Relaxed point defects in Hf3Ge (P42/n)

Each is one defect in a periodic cell, named by the atoms that it adds and removes. Nearby atoms may have rearranged, and its site needn't be the most stable one. Unless it was free, the lattice is the bulk crystal's, which may come from another functional.

One interstitial Ne atom (Ge16Hf48Ne), relaxed in r2SCAN with the lattice free:
65
Lattice="-0.0398 -0.0068 10.8751 10.9578 0.0105 5.3975 -0.006 10.9663 5.4309" pbc="T T T"
Hf 3.042 1.147 2.526
Ge 0.427 2.178 2.902
Hf 5.853 0.74 4.04
Ge 3.168 0.48 5.206
Ge 2.295 4.95 5.225
Hf 4.27 3.005 5.535
Hf 1.174 2.415 5.564
Hf 3.677 7.03 6.525
Hf 1.81 9.362 6.631
Hf 10.156 0.336 6.762
Hf 6.261 5.061 6.771
Hf 0.371 6.214 6.76
Hf 7.049 1.78 6.925
Hf 9.388 3.632 6.886
Ge 6.002 7.737 7.877
Hf 3.011 1.153 7.959
Hf 2.422 4.24 7.99
Hf 8.53 6.66 8.249
Ge 0.48 2.261 8.325
Ge 4.958 3.134 8.29
Hf 3.912 9.15 9.239
Hf 4.746 5.789 9.383
Hf 1.55 7.299 9.393
Hf 5.817 0.691 9.49
Hf 10.628 4.76 9.467
Hf 0.708 10.548 9.47
Hf 9.078 1.49 9.597
Hf 7.313 3.875 9.583
Ge 3.147 0.48 10.639
Hf 6.659 7.887 10.631
Ge 2.296 4.943 10.701
Hf 9.735 8.508 10.678
Hf 1.146 2.395 11.006
Hf 4.258 3 10.981
Ge 8.671 5.953 11.002
Ge 7.732 10.432 11.004
Hf 3.846 7.32 11.591
Hf 1.813 9.367 12.076
Hf 5.08 10.174 12.134
Hf 10.17 0.354 12.209
Hf 6.281 5.039 12.176
Hf 0.31 6.171 12.196
Hf 7.026 1.8 12.322
Hf 9.354 3.621 12.331
Ge 5.951 7.706 13.341
Ge 10.429 8.642 13.353
Hf 2.278 3.98 13.471
Ne 3.1 6.197 13.473
Ge 4.945 3.178 13.712
Hf 8.507 6.649 13.684
Hf 7.891 9.727 13.686
Hf 3.873 9.12 14.781
Hf 10.575 4.711 14.933
Hf 0.683 10.573 14.904
Hf 9.078 1.524 15.025
Hf 7.317 3.892 15.022
Hf 4.881 5.719 14.996
Hf 1.365 7.421 15.055
Hf 6.657 7.887 16.092
Hf 9.743 8.496 16.109
Ge 8.648 5.962 16.447
Ge 7.732 10.414 16.449
Hf 5.077 10.181 17.563
Ge 10.405 8.657 18.779
Hf 7.861 9.737 19.128
